Relaxed structures: P63/mmc MoSe2(0001) on R-3m RbYS2(10-14)

11 cells of MoSe2(0001) on 3 of RbYS2(10-14), with [5-4-10] along [20-2-1]; the film is strained by +4.7% and −0.7% in the plane and −0.7% along its normal. The learned potential PET-MAD placed the film on the substrate, for up to three pairs of terminations. DFT then relaxed up to 6 Å on each side of the interface, with the rest of the substrate held and the rest of the film rigid, and the same atoms of each slab alone.

The interface (44 Mo, 21 Rb, 42 S, 88 Se and 21 Y atoms), relaxed in r2SCAN+rVV10:
216
Lattice="0 8.9362 0 -12.1425 0 0 0 0 57.6" pbc="T T F"
S -10.117 0.532 6.637
S -6.069 0.532 6.637
S -2.022 0.532 6.637
Rb -12.137 6.787 6.596
Rb -8.089 6.787 6.596
Rb -4.042 6.787 6.596
Y -8.095 2.256 7.072
Y -4.048 2.256 7.072
Y 0 2.256 7.072
S -10.117 4.167 7.061
S -6.07 4.167 7.061
S -2.022 4.167 7.061
S -8.094 2.355 9.711
S -4.047 2.355 9.711
S 0 2.355 9.711
Y -10.12 4.265 9.819
Y -6.072 4.265 9.819
Y -2.024 4.265 9.819
Rb -10.117 8.656 9.812
Rb -6.069 8.656 9.812
Rb -2.022 8.656 9.812
S -8.095 6.103 10.033
S -4.048 6.103 10.033
S 0 6.103 10.033
S -10.119 4.202 12.6
S -6.071 4.202 12.6
S -2.024 4.202 12.6
Rb -8.095 1.603 12.824
Rb -4.047 1.603 12.824
Rb 0 1.603 12.824
Y -8.095 6.071 12.824
Y -4.047 6.071 12.824
Y 0 6.071 12.824
S -10.119 7.941 13.048
S -6.071 7.941 13.048
S -2.024 7.941 13.048
S -8.095 6.035 15.588
S -4.047 6.035 15.588
S 0 6.035 15.588
Rb -10.119 3.437 15.812
Rb -6.071 3.437 15.812
Rb -2.024 3.437 15.812
Y -10.119 7.905 15.812
Y -6.071 7.905 15.812
Y -2.024 7.905 15.812
S -8.095 0.838 16.035
S -4.047 0.838 16.035
S 0 0.838 16.035
S -10.119 7.868 18.576
S -6.071 7.868 18.576
S -2.024 7.868 18.576
Y -8.095 0.802 18.799
Y -4.047 0.802 18.799
Y 0 0.802 18.799
Rb -8.095 5.27 18.799
Rb -4.047 5.27 18.799
Rb 0 5.27 18.799
S -10.119 2.671 19.023
S -6.071 2.671 19.023
S -2.024 2.671 19.023
S -8.095 0.762 21.588
S -4.05 0.763 21.586
S -0.001 0.761 21.585
Y -10.119 2.6 21.803
Y -6.073 2.603 21.801
Y -2.026 2.602 21.796
Rb -10.12 7.138 21.806
Rb -6.071 7.138 21.793
Rb -2.025 7.136 21.796
S -8.097 4.506 21.937
S -4.049 4.506 21.932
S 0.001 4.502 21.937
S -2.038 2.678 24.545
S -10.117 2.679 24.562
S -6.076 2.695 24.56
Y -8.091 4.582 24.582
Y -4.044 4.58 24.576
Y -0.001 4.561 24.583
Rb -8.096 0.083 25.024
Rb -4.053 0.088 25.01
Rb -0.029 0.06 24.997
S -10.123 6.314 24.976
S -6.059 6.337 24.958
S -2.01 6.319 24.96
Se -2.304 0.179 28.165
Se -11.127 0.996 28.195
Se -7.836 1.805 28.194
Se -4.517 2.614 28.162
Se -1.188 3.44 28.162
Se -10.038 4.244 28.186
Se -6.753 5.035 28.183
Se -3.43 5.846 28.16
Se -0.093 6.67 28.166
Se -8.941 7.484 28.188
Se -5.647 8.301 28.171
Mo -9.283 0.452 29.83
Mo -5.974 1.271 29.812
Mo -2.659 2.089 29.794
Mo -11.494 2.901 29.82
Mo -8.193 3.702 29.833
Mo -4.882 4.512 29.806
Mo -1.565 5.336 29.798
Mo -10.394 6.144 29.819
Mo -7.087 6.947 29.811
Mo -3.777 7.76 29.786
Mo -0.456 8.574 29.805
Se -2.32 0.174 31.422
Se -11.151 0.986 31.45
Se -4.51 2.613 31.437
Se -1.216 3.434 31.436
Se -3.423 5.865 31.43
Se -0.115 6.676 31.443
Se -5.618 8.295 31.435
Se -7.823 1.796 31.46
Se -10.048 4.241 31.461
Se -6.727 5.048 31.453
Se -8.932 7.481 31.457
Se -9.263 0.48 34.662
Se -5.951 1.292 34.662
Se -2.64 2.104 34.662
Se -11.47 2.917 34.662
Se -8.159 3.729 34.662
Se -4.847 4.542 34.662
Se -1.536 5.354 34.662
Se -10.367 6.166 34.662
Se -7.055 6.979 34.662
Se -3.743 7.791 34.662
Se -0.432 8.604 34.662
Mo -2.285 0.2 36.301
Mo -11.116 1.013 36.301
Mo -7.804 1.825 36.301
Mo -4.493 2.637 36.301
Mo -1.181 3.45 36.301
Mo -10.012 4.262 36.301
Mo -6.7 5.074 36.301
Mo -3.389 5.887 36.301
Mo -0.077 6.699 36.301
Mo -8.908 7.512 36.301
Mo -5.596 8.324 36.301
Se -9.263 0.48 37.94
Se -5.951 1.292 37.94
Se -2.639 2.104 37.94
Se -11.47 2.917 37.94
Se -8.159 3.729 37.94
Se -4.847 4.542 37.94
Se -1.536 5.354 37.94
Se -10.367 6.166 37.94
Se -7.055 6.979 37.94
Se -3.743 7.791 37.94
Se -0.432 8.604 37.94
Se -2.29 0.195 41.185
Se -11.121 1.008 41.185
Se -7.809 1.82 41.185
Se -4.498 2.632 41.185
Se -1.186 3.445 41.185
Se -10.017 4.257 41.185
Se -6.706 5.07 41.185
Se -3.394 5.882 41.185
Se -0.082 6.694 41.185
Se -8.913 7.507 41.185
Se -5.602 8.319 41.185
Mo -9.268 0.475 42.823
Mo -5.956 1.287 42.823
Mo -2.645 2.1 42.823
Mo -11.476 2.912 42.823
Mo -8.164 3.724 42.823
Mo -4.852 4.537 42.823
Mo -1.541 5.349 42.823
Mo -10.372 6.162 42.823
Mo -7.06 6.974 42.823
Mo -3.748 7.786 42.823
Mo -0.437 8.599 42.823
Se -2.289 0.194 44.462
Se -11.12 1.007 44.462
Se -7.809 1.819 44.462
Se -4.497 2.632 44.462
Se -1.186 3.444 44.462
Se -10.017 4.256 44.462
Se -6.705 5.069 44.462
Se -3.393 5.881 44.462
Se -0.082 6.694 44.462
Se -8.913 7.506 44.462
Se -5.601 8.318 44.462
Se -9.238 0.501 47.707
Se -5.927 1.314 47.707
Se -2.615 2.126 47.707
Se -11.446 2.939 47.707
Se -8.134 3.751 47.707
Se -4.823 4.563 47.707
Se -1.511 5.376 47.707
Se -10.342 6.188 47.707
Se -7.031 7 47.707
Se -3.719 7.813 47.707
Se -0.407 8.625 47.707
Mo -2.261 0.222 49.336
Mo -11.092 1.034 49.336
Mo -7.78 1.847 49.336
Mo -4.469 2.659 49.336
Mo -1.157 3.471 49.336
Mo -9.988 4.284 49.336
Mo -6.677 5.096 49.336
Mo -3.365 5.909 49.336
Mo -0.053 6.721 49.336
Mo -8.884 7.533 49.336
Mo -5.573 8.346 49.336
Se -9.236 0.503 50.97
Se -5.924 1.315 50.97
Se -2.612 2.128 50.97
Se -11.443 2.94 50.97
Se -8.132 3.752 50.97
Se -4.82 4.565 50.97
Se -1.509 5.377 50.97
Se -10.339 6.189 50.97
Se -7.028 7.002 50.97
Se -3.716 7.814 50.97
Se -0.405 8.627 50.97

The strained slab of P63/mmc MoSe2(0001) alone (44 Mo and 88 Se atoms), relaxed in r2SCAN+rVV10:
132
Lattice="0 8.9362 0 -12.1425 0 0 0 0 35.84" pbc="T T F"
Se -2.322 0.183 6.519
Se -11.153 0.996 6.519
Se -7.841 1.808 6.519
Se -4.529 2.62 6.519
Se -1.218 3.433 6.519
Se -10.049 4.245 6.519
Se -6.737 5.058 6.519
Se -3.425 5.87 6.519
Se -0.114 6.682 6.519
Se -8.945 7.495 6.519
Se -5.633 8.307 6.519
Mo -9.299 0.463 8.152
Mo -5.987 1.275 8.152
Mo -2.675 2.087 8.152
Mo -11.506 2.9 8.152
Mo -8.195 3.713 8.152
Mo -4.883 4.525 8.152
Mo -1.571 5.337 8.152
Mo -10.402 6.15 8.152
Mo -7.091 6.962 8.152
Mo -3.779 7.774 8.152
Mo -0.467 8.587 8.152
Se -2.322 0.183 9.786
Se -11.153 0.996 9.786
Se -7.841 1.808 9.786
Se -4.529 2.62 9.786
Se -1.218 3.433 9.786
Se -10.049 4.245 9.786
Se -6.737 5.058 9.786
Se -3.425 5.87 9.786
Se -0.114 6.682 9.786
Se -8.945 7.495 9.786
Se -5.633 8.307 9.786
Se -9.272 0.481 13.02
Se -5.96 1.294 13.02
Se -2.649 2.106 13.02
Se -11.48 2.918 13.02
Se -8.168 3.731 13.02
Se -4.857 4.543 13.02
Se -1.545 5.355 13.02
Se -10.376 6.168 13.02
Se -7.064 6.98 13.02
Se -3.753 7.793 13.02
Se -0.441 8.605 13.02
Mo -2.294 0.202 14.659
Mo -11.125 1.014 14.659
Mo -7.813 1.827 14.659
Mo -4.502 2.639 14.659
Mo -1.19 3.451 14.659
Mo -10.021 4.264 14.659
Mo -6.71 5.076 14.659
Mo -3.398 5.888 14.659
Mo -0.086 6.701 14.659
Mo -8.917 7.513 14.659
Mo -5.606 8.326 14.659
Se -9.272 0.481 16.298
Se -5.96 1.294 16.298
Se -2.649 2.106 16.298
Se -11.48 2.918 16.298
Se -8.168 3.731 16.298
Se -4.856 4.543 16.298
Se -1.545 5.355 16.298
Se -10.376 6.168 16.298
Se -7.064 6.98 16.298
Se -3.753 7.793 16.298
Se -0.441 8.605 16.298
Se -2.299 0.197 19.543
Se -11.13 1.009 19.543
Se -7.819 1.821 19.543
Se -4.507 2.634 19.543
Se -1.196 3.446 19.543
Se -10.027 4.259 19.543
Se -6.715 5.071 19.543
Se -3.403 5.883 19.543
Se -0.092 6.696 19.543
Se -8.923 7.508 19.543
Se -5.611 8.321 19.543
Mo -9.277 0.476 21.181
Mo -5.965 1.289 21.181
Mo -2.654 2.101 21.181
Mo -11.485 2.913 21.181
Mo -8.173 3.726 21.181
Mo -4.862 4.538 21.181
Mo -1.55 5.351 21.181
Mo -10.381 6.163 21.181
Mo -7.069 6.975 21.181
Mo -3.758 7.788 21.181
Mo -0.446 8.6 21.181
Se -2.299 0.196 22.821
Se -11.13 1.008 22.821
Se -7.818 1.821 22.821
Se -4.507 2.633 22.821
Se -1.195 3.445 22.821
Se -10.026 4.258 22.821
Se -6.714 5.07 22.821
Se -3.403 5.883 22.821
Se -0.091 6.695 22.821
Se -8.922 7.507 22.821
Se -5.61 8.32 22.821
Se -9.248 0.503 26.066
Se -5.936 1.315 26.066
Se -2.624 2.128 26.066
Se -11.455 2.94 26.066
Se -8.144 3.752 26.066
Se -4.832 4.565 26.066
Se -1.521 5.377 26.066
Se -10.351 6.19 26.066
Se -7.04 7.002 26.066
Se -3.728 7.814 26.066
Se -0.417 8.627 26.066
Mo -2.271 0.224 27.694
Mo -11.101 1.036 27.694
Mo -7.79 1.848 27.694
Mo -4.478 2.661 27.694
Mo -1.167 3.473 27.694
Mo -9.998 4.285 27.694
Mo -6.686 5.098 27.694
Mo -3.374 5.91 27.694
Mo -0.063 6.723 27.694
Mo -8.894 7.535 27.694
Mo -5.582 8.347 27.694
Se -9.245 0.504 29.328
Se -5.933 1.317 29.328
Se -2.622 2.129 29.328
Se -11.453 2.942 29.328
Se -8.141 3.754 29.328
Se -4.83 4.566 29.328
Se -1.518 5.379 29.328
Se -10.349 6.191 29.328
Se -7.037 7.003 29.328
Se -3.726 7.816 29.328
Se -0.414 8.628 29.328
